Relaxed point defects in LiAl5Te2Sb4 (C2)

Each is one defect in a periodic cell, named by the atoms that it adds and removes. Nearby atoms may have rearranged, and its site needn't be the most stable one. Unless it was free, the lattice is the bulk crystal's, which may come from another functional.

Sb in place of one Li atom (Al20Li3Sb17Te8, charge -4), loosely relaxed in r2SCAN+rVV10:
48
Lattice="-9.216 -3.0726 0.0032 0 -12.2906 0 -0.0324 -6.1453 12.3729" pbc="T T T"
Al -9.031 -9.17 0.044
Sb -1.538 -7.438 1.444
Te -8.426 -14.099 1.48
Sb -1.867 -1.773 1.469
Te -4.146 -9.798 1.612
Te -7.628 -7.489 1.593
Te -4.697 -4.664 1.756
Sb -5.635 -12.678 1.88
Al -3.275 -12.337 3.009
Al -0.246 -9.171 2.973
Al -5.941 -15.007 3.122
Al -6.049 -9.082 3.082
Al -0.078 -2.845 3.067
Al -3.012 -6.05 3.152
Sb -7.449 -11.005 4.341
Sb -7.636 -16.667 4.536
Sb -1.717 -10.734 4.579
Sb -4.649 -7.505 4.715
Sb -1.394 -4.573 4.692
Sb -4.292 -13.933 4.963
Al -9.02 -9.351 6.042
Al -0.052 -12.19 6.096
Al -6.001 -12.365 6.172
Al -3.172 -9.186 6.156
Al -6.225 -5.952 6.171
Al -2.881 -15.501 6.437
Sb -1.53 -7.681 7.604
Sb -7.695 -13.789 7.685
Sb -7.692 -7.602 7.683
Sb -4.66 -16.887 7.821
Sb -1.371 -13.816 7.806
Sb -4.681 -10.65 7.774
Al -3.052 -12.26 9.122
Al -9.162 -12.174 9.201
Al -3.246 -6.372 9.158
Al -6.263 -15.367 9.331
Al -6.236 -9.094 9.338
Al -8.985 -18.29 9.42
Te -1.671 -16.946 10.561
Te -4.656 -13.662 10.63
Te -1.474 -10.745 10.739
Sb -7.767 -10.677 10.865
Te -4.746 -7.594 10.93
Sb -7.407 -16.957 11.157
Li -2.874 -15.027 11.961
Al -0.498 -6.38 12.223
Li -6.102 -12.189 12.349
Li -3.361 -9.477 12.265

Sb in place of one Li atom (Al20Li3Sb17Te8, charge +1, atomic moments summing to 0.4 μB), relaxed in r2SCAN+rVV10:
48
Lattice="-9.216 -3.0726 0.0032 0 -12.2906 0 -0.0324 -6.1453 12.3729" pbc="T T T"
Li -6.077 -6.172 0.031
Li -3.118 -3.2 0.026
Al -0.066 -0.064 0.033
Al -0.014 -6.166 0.15
Te -4.761 -10.82 1.545
Sb -1.697 -7.637 1.51
Sb -1.683 -1.525 1.487
Te -7.701 -7.619 1.614
Te -4.726 -4.55 1.66
Te -8.034 -13.873 1.886
Al -3.059 -12.188 3.065
Al -6.106 -9.202 3.131
Al -3.061 -6.013 3.113
Al -0.083 -2.889 3.101
Al -6.15 -15.317 3.241
Al -0.211 -8.943 3.265
Sb -4.603 -13.695 4.629
Sb -4.604 -7.583 4.625
Sb -1.522 -4.501 4.649
Sb -7.716 -16.824 4.707
Sb -7.639 -10.667 4.679
Sb -1.625 -10.652 4.711
Al -3.08 -15.254 6.144
Al -6.123 -12.218 6.221
Al -0.026 -12.17 6.214
Al -9.153 -9.09 6.165
Al -3.135 -9.12 6.241
Al -6.132 -6.067 6.184
Sb -1.42 -7.634 7.649
Sb -4.587 -16.793 7.695
Sb -1.568 -13.741 7.706
Sb -7.666 -7.549 7.743
Sb -7.679 -13.726 7.753
Sb -4.646 -10.661 7.781
Al -2.892 -5.996 9.063
Al -9.194 -18.281 9.239
Al -6.067 -15.218 9.245
Al -3.064 -12.215 9.243
Al -9.091 -12.104 9.333
Al -6.206 -9.111 9.301
Te -4.176 -7.788 10.455
Te -1.485 -16.806 10.799
Sb -7.706 -16.696 10.789
Te -4.536 -13.747 10.784
Te -1.434 -10.721 10.816
Sb -7.584 -10.639 10.967
Sb -6.525 -19.043 11.901
Li -3.214 -15.439 12.37

Sb in place of one Li atom (Al20Li3Sb17Te8, charge +3, atomic moments summing to 0.5 μB), relaxed in r2SCAN+rVV10:
48
Lattice="-9.216 -3.0726 0.0032 0 -12.2906 0 -0.0324 -6.1453 12.3729" pbc="T T T"
Al -9.194 -9.338 0.129
Li -6.087 -6.125 0.056
Sb -4.693 -13.485 1.032
Te -7.823 -13.765 1.541
Sb -1.699 -7.682 1.474
Sb -1.648 -13.529 1.588
Te -4.619 -10.608 1.633
Te -7.765 -7.605 1.576
Te -4.646 -4.475 1.612
Al -0.133 -9.024 3.11
Al -3.058 -6.075 3.076
Al -0.187 -2.987 3.098
Al -6.275 -15.34 3.177
Al -6.286 -9.162 3.196
Al -3.025 -12.012 3.311
Sb -7.805 -16.873 4.645
Sb -4.666 -13.717 4.609
Sb -4.659 -7.588 4.569
Sb -7.728 -10.728 4.691
Sb -1.6 -4.564 4.655
Sb -1.499 -10.549 4.797
Al -3.122 -15.291 6.141
Al -6.188 -6.084 6.145
Al -6.157 -12.224 6.228
Al -0.024 -12.213 6.234
Al -3.173 -9.079 6.217
Al -0.032 -6.07 6.185
Sb -4.662 -16.806 7.681
Sb -7.682 -13.77 7.747
Sb -1.586 -13.778 7.694
Sb -7.698 -7.603 7.696
Sb -1.549 -7.633 7.716
Sb -4.648 -10.656 7.762
Al -3.028 -6.003 9.127
Al -9.175 -18.322 9.215
Al -3.116 -12.272 9.215
Al -6.109 -15.259 9.281
Al -9.157 -12.169 9.269
Al -6.324 -9.22 9.271
Te -4.399 -7.789 10.58
Te -1.56 -16.778 10.749
Te -1.377 -10.871 10.725
Sb -7.643 -16.823 10.82
Te -4.62 -13.718 10.782
Sb -7.683 -10.743 10.94
Li -3.194 -15.349 12.25
Al -0.094 -6.115 12.244
Li -2.838 -9.405 12.344

Sb in place of one Li atom (Al20Li3Sb17Te8, charge -1, atomic moments summing to 0.5 μB), loosely relaxed in r2SCAN+rVV10:
48
Lattice="-9.216 -3.0726 0.0032 0 -12.2906 0 -0.0324 -6.1453 12.3729" pbc="T T T"
Li -3.238 -9.248 0.011
Al -9.213 -15.322 0.052
Al -9.176 -9.323 0.168
Li -2.657 -3.618 0.475
Te -7.727 -13.647 1.54
Sb -1.713 -7.635 1.533
Sb -1.626 -1.402 1.518
Te -4.825 -10.749 1.586
Te -7.741 -7.594 1.631
Te -4.766 -4.609 1.713
Al -6.23 -15.238 3.138
Al -3.124 -12.134 3.065
Al -0.125 -9.071 3.115
Al -0.105 -2.84 3.136
Al -6.163 -9.166 3.192
Al -3.097 -6.055 3.176
Sb -4.651 -13.693 4.595
Sb -7.723 -16.767 4.694
Sb -7.758 -10.655 4.665
Sb -1.624 -10.628 4.669
Sb -4.653 -7.575 4.702
Sb -1.567 -4.469 4.655
Al -3.161 -15.257 6.154
Al -6.164 -12.169 6.156
Al -0.079 -12.157 6.205
Al -6.182 -6.012 6.233
Al -0.041 -6.011 6.213
Al -3.124 -9.11 6.264
Sb -1.61 -13.753 7.696
Sb -7.756 -13.632 7.686
Sb -4.651 -16.763 7.752
Sb -4.739 -10.609 7.759
Sb -7.695 -7.566 7.764
Sb -1.635 -7.474 7.758
Al -6.249 -15.187 9.214
Al -3.148 -12.207 9.193
Al -0.027 -15.216 9.269
Al -9.186 -12.007 9.274
Al -6.133 -8.941 9.534
Al -3.321 -6.131 9.476
Te -3.633 -8.644 10.6
Te -4.616 -13.749 10.738
Te -1.302 -10.882 10.737
Sb -7.7 -16.751 10.834
Te -1.565 -16.819 10.842
Sb -7.641 -10.632 10.942
Sb -5.636 -18.801 10.965
Li -6.153 -12.298 12.374

Li in place of one Te atom (Al20Li5Sb16Te7, charge +1), relaxed in r2SCAN+rVV10:
48
Lattice="-9.216 -3.0726 0.0032 0 -12.2906 0 -0.0324 -6.1453 12.3729" pbc="T T T"
Li -3.109 -3.042 0.004
Al -9.204 -15.338 0.098
Al -9.184 -9.234 0.105
Li -6.035 -6.144 0.091
Li -3.233 -9.324 0.2
Li -5.679 -11.859 0.573
Sb -1.618 -7.64 1.533
Sb -1.677 -1.352 1.53
Te -7.612 -13.667 1.624
Te -7.626 -7.691 1.644
Te -4.592 -4.523 1.681
Al -5.832 -9.42 3.046
Al -3.166 -11.965 3.076
Al -0.044 -2.879 3.11
Al -6.079 -15.293 3.203
Al -0.022 -8.98 3.167
Al -2.989 -6.037 3.154
Sb -4.585 -13.634 4.641
Sb -4.575 -7.604 4.62
Sb -7.667 -16.788 4.686
Sb -7.585 -10.631 4.695
Sb -1.52 -10.587 4.667
Sb -1.489 -4.471 4.683
Al -9.193 -15.207 6.217
Al -3.053 -15.223 6.177
Al -9.15 -9.066 6.232
Al -3.031 -9.062 6.232
Al -6.093 -6.051 6.188
Al -6.116 -12.181 6.272
Sb -4.587 -16.751 7.736
Sb -1.511 -13.705 7.73
Sb -7.667 -13.684 7.802
Sb -4.524 -10.644 7.794
Sb -1.481 -7.558 7.777
Sb -7.623 -7.525 7.793
Al -3.037 -6.013 9.248
Al -9.124 -18.166 9.301
Al -6.141 -15.246 9.321
Al -3.019 -12.228 9.321
Al -6.079 -9.126 9.294
Al -9.106 -12.067 9.366
Te -4.524 -13.784 10.832
Te -4.573 -7.491 10.85
Te -1.48 -16.743 10.86
Te -1.448 -10.662 10.872
Sb -7.535 -16.801 11
Sb -7.553 -10.598 10.98
Li -7.354 -19.61 11.086

Li in place of one Te atom (Al20Li5Sb16Te7, charge +3), relaxed in r2SCAN+rVV10:
48
Lattice="-9.216 -3.0726 0.0032 0 -12.2906 0 -0.0324 -6.1453 12.3729" pbc="T T T"
Li -6.065 -6.214 0.025
Li -3.333 -9.538 0.129
Al -0.054 -6.191 0.133
Al -9.198 -3.139 0.07
Sb -1.69 -1.56 1.425
Sb -1.737 -7.724 1.511
Te -7.807 -7.576 1.609
Te -7.743 -13.819 1.661
Te -4.748 -4.605 1.66
Al -0.153 -9.153 3.086
Al -3.116 -6.064 3.083
Al -6.213 -15.412 3.219
Al -0.193 -2.925 3.171
Al -2.754 -12.601 3.428
Al -6.59 -8.866 3.538
Sb -7.772 -16.887 4.731
Sb -4.71 -13.797 4.695
Sb -7.798 -10.823 4.713
Sb -1.578 -10.682 4.736
Sb -4.607 -7.617 4.661
Sb -1.62 -4.579 4.685
Al -3.166 -15.367 6.246
Al -6.185 -6.109 6.233
Al -0.111 -6.125 6.239
Al -6.18 -12.255 6.278
Al -0.034 -12.243 6.294
Al -3.18 -9.212 6.26
Sb -7.703 -7.69 7.713
Sb -4.699 -16.862 7.803
Sb -1.592 -13.844 7.773
Sb -7.736 -13.748 7.801
Sb -4.712 -10.692 7.81
Sb -1.613 -7.699 7.764
Al -3.177 -12.281 9.224
Al -3.156 -6.167 9.24
Al -9.105 -18.389 9.257
Al -6.268 -15.337 9.32
Al -9.222 -12.183 9.356
Al -6.266 -9.184 9.369
Te -1.533 -16.925 10.813
Te -4.592 -13.889 10.817
Te -1.588 -10.784 10.846
Te -4.623 -7.67 10.798
Sb -7.698 -16.86 10.979
Li -1.733 -14.08 10.988
Sb -7.665 -10.77 10.96
Li -6.245 -18.597 12.337
Li -3.284 -9.345 12.355

Li in place of one Te atom (Al20Li5Sb16Te7, charge -1), relaxed in r2SCAN+rVV10:
48
Lattice="-9.216 -3.0726 0.0032 0 -12.2906 0 -0.0324 -6.1453 12.3729" pbc="T T T"
Li -6.057 -6.086 0.036
Li -2.874 -2.851 0.05
Al -8.352 -14.854 1.331
Sb -1.727 -7.711 1.386
Sb -1.267 -13.467 1.536
Te -4.408 -4.556 1.549
Te -4.743 -10.85 1.649
Te -7.761 -7.665 1.556
Li -6.59 -12.764 2.544
Al -0.168 -9.464 2.628
Al -6.289 -15.57 2.852
Al -3.034 -6.177 3.082
Al -0.127 -2.947 3.15
Al -3.046 -12.346 3.164
Al -6.266 -9.257 3.16
Sb -4.765 -13.902 4.509
Sb -7.864 -10.895 4.484
Sb -1.612 -10.669 4.606
Sb -4.681 -7.655 4.605
Sb -7.7 -16.902 4.709
Sb -1.584 -4.603 4.651
Al -3.194 -15.354 6.124
Al -6.214 -12.274 6.111
Al -0.022 -6.169 6.139
Al -0.056 -12.175 6.165
Al -3.143 -9.178 6.189
Al -6.197 -6.157 6.22
Sb -1.628 -13.787 7.623
Sb -4.736 -16.818 7.712
Sb -4.72 -10.706 7.707
Sb -7.734 -7.691 7.728
Sb -1.59 -7.631 7.709
Sb -7.811 -13.629 7.763
Al -6.337 -15.282 9.223
Al -0.13 -15.334 9.217
Al -3.157 -12.281 9.183
Al -3.1 -6.021 9.162
Al -6.255 -9.223 9.369
Al -9.157 -11.926 9.473
Te -1.563 -16.933 10.735
Te -4.715 -13.786 10.694
Te -4.481 -7.708 10.659
Sb -7.794 -16.884 10.785
Te -1.556 -10.699 10.774
Sb -7.695 -10.412 11.247
Li -5.873 -18.215 11.928
Li -3.264 -15.467 12.193
Al -0.118 -12.363 12.356

Li in place of one Te atom (Al20Li5Sb16Te7, charge -3), loosely relaxed in r2SCAN+rVV10:
48
Lattice="-9.216 -3.0726 0.0032 0 -12.2906 0 -0.0324 -6.1453 12.3729" pbc="T T T"
Li -2.813 -2.764 0.091
Al -8.211 -14.44 1.209
Sb -1.1 -13.282 1.49
Te -7.742 -7.666 1.52
Sb -1.694 -7.726 1.458
Te -4.861 -10.96 1.571
Te -4.466 -4.48 1.566
Li -6.652 -12.743 2.734
Al -0.088 -9.466 2.793
Al -6.392 -15.402 2.887
Al -3.021 -12.319 3.094
Al -6.255 -9.281 3.132
Al -3.054 -6.12 3.052
Al -0.098 -2.886 3.082
Sb -4.691 -13.885 4.51
Sb -7.859 -10.826 4.565
Sb -1.661 -10.663 4.634
Sb -4.671 -7.661 4.576
Sb -1.554 -4.56 4.617
Sb -7.643 -16.942 4.676
Al -3.153 -15.346 6.131
Al -6.174 -12.277 6.086
Al -0.052 -12.243 6.061
Al -3.163 -9.168 6.205
Al -6.185 -6.194 6.222
Al -0.032 -6.11 6.187
Sb -7.769 -13.753 7.628
Sb -1.584 -13.799 7.633
Sb -4.676 -16.868 7.699
Sb -4.713 -10.71 7.711
Sb -1.582 -7.654 7.723
Sb -7.718 -7.681 7.779
Al -6.296 -15.322 9.18
Al -3.129 -12.28 9.17
Al -3.084 -6.059 9.227
Al -0.083 -15.3 9.272
Al -9.057 -12.065 9.345
Al -6.284 -9.299 9.388
Te -4.702 -13.787 10.663
Te -4.552 -7.694 10.705
Sb -7.707 -16.88 10.816
Te -1.584 -16.871 10.762
Te -1.547 -10.714 10.759
Sb -7.849 -10.481 11.093
Li -6.444 -18.809 12.183
Li -3.308 -15.457 12.251
Li -6.12 -12.151 12.31
Al -0.114 -12.396 12.35

Li in place of one Te atom (Al20Li5Sb16Te7, charge -2, atomic moments summing to 0.3 μB), loosely relaxed in r2SCAN+rVV10:
48
Lattice="-9.216 -3.0726 0.0032 0 -12.2906 0 -0.0324 -6.1453 12.3729" pbc="T T T"
Li -2.82 -2.785 0.044
Al -8.286 -14.578 1.368
Sb -1.723 -7.712 1.404
Sb -1.155 -13.345 1.497
Te -7.746 -7.668 1.521
Te -4.425 -4.502 1.531
Te -4.872 -10.974 1.557
Al -0.134 -9.393 2.748
Li -6.645 -12.756 2.756
Al -6.289 -15.47 2.873
Al -3.038 -12.307 3.092
Al -6.246 -9.279 3.119
Al -3.038 -6.13 3.052
Al -0.093 -2.905 3.1
Sb -4.693 -13.879 4.515
Sb -7.854 -10.83 4.547
Sb -1.64 -10.656 4.611
Sb -4.668 -7.654 4.567
Sb -1.556 -4.569 4.62
Sb -7.654 -16.91 4.675
Al -3.157 -15.352 6.132
Al -6.183 -12.274 6.105
Al -0.048 -12.204 6.095
Al -3.145 -9.158 6.186
Al -6.186 -6.176 6.206
Al -0.035 -6.12 6.18
Sb -1.587 -13.791 7.618
Sb -4.691 -16.853 7.699
Sb -7.779 -13.704 7.689
Sb -4.694 -10.702 7.697
Sb -1.59 -7.638 7.724
Sb -7.712 -7.679 7.755
Al -6.297 -15.315 9.202
Al -0.091 -15.307 9.249
Al -3.125 -12.277 9.163
Al -3.093 -6.036 9.216
Al -9.085 -11.995 9.39
Al -6.252 -9.271 9.371
Te -4.697 -13.778 10.665
Te -1.532 -10.704 10.748
Te -4.547 -7.674 10.699
Sb -7.71 -16.903 10.817
Te -1.574 -16.879 10.753
Sb -7.782 -10.444 11.139
Li -6.48 -18.859 12.207
Li -3.325 -15.483 12.23
Al -0.107 -12.387 12.332
Li -6.107 -12.175 12.331

Li in place of one Sb atom (Al20Li5Sb15Te8, charge +2), relaxed in r2SCAN+rVV10:
48
Lattice="-9.216 -3.0726 0.0032 0 -12.2906 0 -0.0324 -6.1453 12.3729" pbc="T T T"
Al -9.18 -9.242 0.027
Li -6.123 -12.389 0.059
Li -5.896 -6.18 0.27
Al -9.159 -3.537 0.348
Li -2.53 -2.538 0.37
Sb -1.616 -7.608 1.477
Te -7.802 -13.865 1.619
Te -4.71 -10.66 1.615
Te -7.708 -7.585 1.58
Te -4.378 -4.257 1.616
Al -0.073 -2.65 2.792
Al -0.051 -8.999 3.091
Al -2.94 -5.977 3.096
Al -6.107 -15.24 3.162
Al -6.157 -9.078 3.215
Al -3.394 -11.796 3.505
Sb -1.463 -4.306 4.526
Sb -7.653 -16.813 4.59
Sb -4.557 -7.486 4.626
Sb -7.676 -10.637 4.693
Sb -1.447 -10.588 4.725
Sb -4.642 -13.71 4.757
Al -9.199 -8.987 6.138
Al -9.147 -15.301 6.213
Al -3.025 -15.261 6.227
Al -3.06 -9.038 6.222
Al -6.101 -6.008 6.219
Al -6.163 -12.133 6.3
Sb -7.662 -7.522 7.743
Sb -1.467 -7.521 7.709
Sb -4.569 -16.762 7.8
Sb -1.436 -13.797 7.772
Sb -7.676 -13.727 7.767
Sb -4.581 -10.581 7.8
Al -2.973 -12.225 9.185
Al -6.145 -15.226 9.332
Al -9.097 -12.094 9.296
Al -6.222 -9.058 9.321
Al -3.021 -6.08 9.283
Al -9.108 -18.339 9.437
Te -4.471 -13.697 10.773
Te -4.487 -7.649 10.844
Sb -7.554 -16.806 10.949
Te -1.491 -10.611 10.863
Te -1.386 -17.074 10.989
Sb -7.479 -10.773 10.967
Li -4.467 -10.548 11.144
Li -3.071 -15.421 12.313

Li in place of one Sb atom (Al20Li5Sb15Te8, charge +4), relaxed in r2SCAN+rVV10:
48
Lattice="-9.216 -3.0726 0.0032 0 -12.2906 0 -0.0324 -6.1453 12.3729" pbc="T T T"
Al -0.007 -6.196 0.019
Li -6.142 -12.397 0.131
Li -2.696 -2.628 0.186
Li -5.981 -6.085 0.333
Sb -1.643 -7.638 1.442
Te -4.713 -10.703 1.645
Te -7.701 -7.646 1.621
Te -4.349 -4.297 1.593
Te -7.838 -13.875 1.697
Al -6.067 -15.318 3.105
Al -0.085 -8.931 3.097
Al -2.986 -6.074 3.062
Al -6.13 -9.15 3.244
Al -3.414 -11.811 3.553
Al -8.89 -6.415 3.601
Sb -4.577 -7.518 4.637
Sb -7.57 -16.765 4.719
Sb -4.655 -13.765 4.733
Sb -7.677 -10.668 4.722
Sb -1.43 -10.589 4.675
Sb -1.619 -4.569 4.758
Al -9.169 -15.236 6.223
Al -3.046 -9.069 6.181
Al -3.067 -15.249 6.29
Al -6.162 -12.185 6.292
Al -9.185 -9.119 6.275
Al -6.022 -6.01 6.285
Sb -1.462 -13.725 7.71
Sb -4.551 -10.615 7.731
Sb -7.66 -7.502 7.734
Sb -7.667 -13.736 7.793
Sb -1.504 -7.607 7.759
Sb -4.576 -16.734 7.871
Al -2.994 -12.223 9.192
Al -6.147 -9.062 9.2
Al -3.051 -6.108 9.237
Al -9.064 -18.16 9.302
Al -9.136 -12.137 9.287
Al -6.159 -15.207 9.388
Te -1.51 -16.745 10.764
Te -4.552 -13.606 10.804
Te -4.539 -7.622 10.82
Sb -7.468 -10.742 10.87
Te -1.489 -10.624 10.867
Sb -7.54 -16.806 10.988
Li -4.5 -10.552 11.087
Al -8.736 -21.042 11.861
Li -3.224 -15.352 12.359

Li in place of one Sb atom (Al20Li5Sb15Te8, charge -2), loosely relaxed in r2SCAN+rVV10:
48
Lattice="-9.216 -3.0726 0.0032 0 -12.2906 0 -0.0324 -6.1453 12.3729" pbc="T T T"
Li -6.01 -12.24 0.049
Al -9.148 -9.321 0.014
Li -6.008 -6.187 0.025
Li -3.176 -9.208 0.066
Al -9.189 -3.141 0.079
Sb -1.562 -1.582 1.534
Te -7.581 -13.849 1.58
Te -7.6 -7.74 1.589
Sb -1.437 -7.721 1.612
Te -4.521 -4.69 1.679
Te -4.489 -10.854 1.853
Al -9.161 -6.063 3.117
Al -6.09 -15.479 3.199
Al -6.048 -9.227 3.247
Al -2.917 -6.143 3.195
Al -9.152 -12.385 3.332
Li -2.765 -9.426 3.319
Al -2.686 -12.376 3.475
Sb -7.798 -16.765 4.706
Sb -4.602 -13.832 4.677
Sb -7.603 -10.71 4.731
Sb -1.474 -4.539 4.706
Sb -4.499 -7.661 4.779
Al -1.168 -10.893 5.069
Al -9.199 -9.187 6.249
Al -6.195 -6.036 6.192
Al -3.057 -15.312 6.271
Al -6.124 -12.289 6.292
Al -2.879 -9.36 6.332
Sb -7.993 -13.79 7.436
Sb -1.463 -13.633 7.539
Sb -4.662 -16.819 7.768
Sb -4.623 -10.703 7.845
Sb -7.692 -7.596 7.759
Sb -1.559 -7.598 7.831
Al -6.406 -15.252 9.105
Al -0.052 -15.17 9.204
Al -3.078 -12.4 9.206
Al -9.101 -12.189 9.268
Al -6.213 -9.158 9.335
Al -3.123 -6.077 9.307
Te -4.695 -13.886 10.677
Sb -7.626 -16.895 10.824
Te -1.494 -10.801 10.811
Te -4.573 -7.67 10.815
Te -1.525 -16.838 10.866
Sb -7.616 -10.733 10.944
Li -3.11 -9.3 12.372

Li in place of one Sb atom (Al20Li5Sb15Te8, charge -4), loosely relaxed in r2SCAN+rVV10:
48
Lattice="-9.216 -3.0726 0.0032 0 -12.2906 0 -0.0324 -6.1453 12.3729" pbc="T T T"
Li -6.111 -12.309 0.049
Al -9.189 -9.32 0.007
Li -6.001 -6.194 0.029
Li -3.052 -3.129 0.017
Li -3.135 -9.215 0.08
Al -9.188 -3.183 0.137
Te -7.696 -7.679 1.584
Sb -1.45 -7.707 1.618
Sb -1.565 -1.577 1.606
Te -7.637 -13.883 1.657
Te -4.661 -10.774 1.716
Te -4.556 -4.628 1.676
Al -2.936 -6.123 3.143
Al -6.153 -9.222 3.177
Al -9.165 -6.027 3.207
Al -6.112 -15.481 3.28
Li -2.856 -9.498 3.277
Al -2.689 -12.231 3.452
Al -0.092 -9.435 3.453
Sb -4.586 -13.776 4.652
Sb -7.661 -10.74 4.711
Sb -4.52 -7.685 4.657
Sb -1.504 -4.545 4.726
Sb -7.698 -16.851 4.842
Al -1.187 -11.052 5.135
Al -2.874 -9.392 6.151
Al -6.075 -6.117 6.189
Al -3.045 -15.249 6.276
Al -6.131 -12.28 6.292
Al -9.192 -9.184 6.261
Sb -1.382 -13.535 7.443
Sb -7.879 -13.857 7.51
Sb -4.599 -16.825 7.796
Sb -4.607 -10.66 7.79
Sb -1.565 -7.654 7.776
Sb -7.679 -7.579 7.775
Al -3.025 -12.348 9.134
Al -6.292 -15.206 9.179
Al -0.08 -15.116 9.189
Al -9.068 -12.208 9.227
Al -6.211 -9.173 9.324
Al -3.057 -6.104 9.309
Te -4.545 -13.827 10.712
Sb -7.617 -16.866 10.829
Te -1.485 -10.765 10.782
Te -4.572 -7.67 10.812
Te -1.491 -16.892 10.92
Sb -7.624 -10.739 10.938

Li in place of one Sb atom (Al20Li5Sb15Te8, charge +1, atomic moments summing to 0.4 μB), relaxed in r2SCAN+rVV10:
48
Lattice="-9.216 -3.0726 0.0032 0 -12.2906 0 -0.0324 -6.1453 12.3729" pbc="T T T"
Li -6.16 -12.421 0.069
Al -9.148 -9.23 0.056
Al -0.193 -0.428 0.179
Li -5.949 -6.131 0.272
Li -2.426 -2.451 0.449
Sb -1.588 -7.61 1.488
Te -7.859 -13.935 1.576
Te -4.68 -10.712 1.611
Te -7.722 -7.574 1.635
Te -4.344 -4.256 1.635
Al -0.234 -2.678 2.879
Al -6.151 -15.283 3.139
Al -0.016 -9.04 3.065
Al -2.923 -5.997 3.123
Al -6.145 -9.11 3.2
Al -3.31 -11.907 3.444
Sb -7.672 -16.859 4.594
Sb -4.55 -7.515 4.621
Sb -1.447 -4.41 4.637
Sb -4.646 -13.753 4.728
Sb -7.655 -10.672 4.691
Sb -1.442 -10.595 4.704
Al -9.12 -15.279 6.188
Al -3.032 -15.29 6.231
Al -9.174 -9.06 6.2
Al -3.038 -9.052 6.219
Al -6.091 -6.012 6.202
Al -6.123 -12.148 6.293
Sb -1.456 -13.74 7.719
Sb -7.645 -7.51 7.738
Sb -4.584 -16.767 7.803
Sb -7.657 -13.719 7.771
Sb -4.568 -10.57 7.802
Sb -1.457 -7.568 7.757
Al -2.961 -12.198 9.203
Al -6.137 -15.219 9.344
Al -9.06 -12.098 9.339
Al -6.201 -9.03 9.33
Al -3.011 -6.054 9.269
Al -9.116 -18.26 9.359
Te -1.407 -16.904 10.846
Te -4.492 -13.655 10.784
Sb -7.551 -16.8 10.943
Te -1.472 -10.61 10.895
Te -4.455 -7.628 10.856
Sb -7.498 -10.69 10.982
Li -4.446 -10.488 11.177
Li -3.092 -15.389 12.32

Li in place of one Sb atom (Al20Li5Sb15Te8, charge +3, atomic moments summing to 0.3 μB), relaxed in r2SCAN+rVV10:
48
Lattice="-9.216 -3.0726 0.0032 0 -12.2906 0 -0.0324 -6.1453 12.3729" pbc="T T T"
Li -3.162 -9.196 0.006
Li -6.088 -12.363 0.074
Al -9.189 -9.243 0.054
Li -5.983 -6.124 0.326
Li -2.593 -2.609 0.381
Sb -1.628 -7.614 1.471
Te -4.672 -10.712 1.639
Te -7.718 -7.627 1.642
Te -4.379 -4.315 1.629
Te -7.763 -13.807 1.672
Al -0.087 -8.954 3.113
Al -2.974 -6.051 3.115
Al -6.102 -15.333 3.161
Al -6.142 -9.149 3.22
Al -0.047 -2.988 3.177
Al -3.329 -11.914 3.471
Sb -4.584 -7.535 4.634
Sb -7.653 -16.835 4.659
Sb -4.644 -13.772 4.744
Sb -7.663 -10.677 4.716
Sb -1.442 -10.611 4.688
Sb -1.543 -4.521 4.722
Al -9.144 -15.259 6.211
Al -9.168 -9.094 6.239
Al -3.052 -9.078 6.185
Al -6.074 -6.022 6.24
Al -3.057 -15.291 6.274
Al -6.144 -12.18 6.294
Sb -1.468 -13.736 7.712
Sb -1.486 -7.598 7.735
Sb -4.6 -16.763 7.847
Sb -7.664 -13.733 7.791
Sb -4.556 -10.609 7.762
Sb -7.656 -7.515 7.751
Al -2.98 -12.219 9.206
Al -3.053 -6.121 9.227
Al -9.071 -18.179 9.314
Al -9.141 -12.138 9.292
Al -6.146 -9.05 9.251
Al -6.156 -15.217 9.379
Te -1.508 -16.78 10.788
Te -4.537 -13.625 10.803
Sb -7.476 -10.755 10.893
Te -1.492 -10.622 10.894
Te -4.476 -7.652 10.856
Sb -7.551 -16.801 10.981
Li -4.467 -10.543 11.15
Al -8.81 -21.138 11.978

Li in place of one Sb atom (Al20Li5Sb15Te8, charge -1, atomic moments summing to 0.4 μB), relaxed in r2SCAN+rVV10:
48
Lattice="-9.216 -3.0726 0.0032 0 -12.2906 0 -0.0324 -6.1453 12.3729" pbc="T T T"
Li -5.986 -12.215 0.038
Al -9.15 -9.32 0.023
Li -3.184 -9.206 0.04
Li -5.999 -6.183 0.026
Al -9.185 -3.127 0.029
Li -3.076 -3.124 0.03
Te -7.552 -13.858 1.548
Te -7.598 -7.734 1.588
Sb -1.44 -7.747 1.606
Sb -1.521 -1.53 1.573
Te -4.5 -4.689 1.682
Te -4.466 -10.844 1.87
Al -9.135 -6.06 3.133
Al -6.06 -15.469 3.182
Al -2.908 -6.159 3.199
Al -9.131 -12.449 3.276
Li -2.734 -9.413 3.344
Al -6.069 -9.236 3.25
Al -2.717 -12.354 3.45
Sb -7.775 -16.732 4.715
Sb -4.586 -13.813 4.702
Sb -7.642 -10.738 4.716
Sb -1.467 -4.539 4.703
Sb -4.509 -7.68 4.777
Al -1.043 -10.911 5.221
Al -9.211 -9.198 6.249
Al -6.187 -6.035 6.197
Al -3.035 -15.305 6.272
Al -6.144 -12.279 6.277
Al -2.934 -9.4 6.344
Sb -8.018 -13.782 7.425
Sb -1.463 -13.589 7.529
Sb -7.697 -7.598 7.749
Sb -4.654 -16.814 7.759
Sb -1.584 -7.622 7.81
Sb -4.666 -10.715 7.865
Al -6.42 -15.282 9.092
Al -0.04 -15.158 9.185
Al -3.097 -12.391 9.217
Al -9.151 -12.201 9.275
Al -6.233 -9.146 9.347
Al -3.137 -6.088 9.296
Te -4.723 -13.891 10.654
Sb -7.633 -16.896 10.826
Te -1.529 -16.833 10.83
Te -1.517 -10.797 10.838
Te -4.576 -7.669 10.822
Sb -7.627 -10.757 10.928
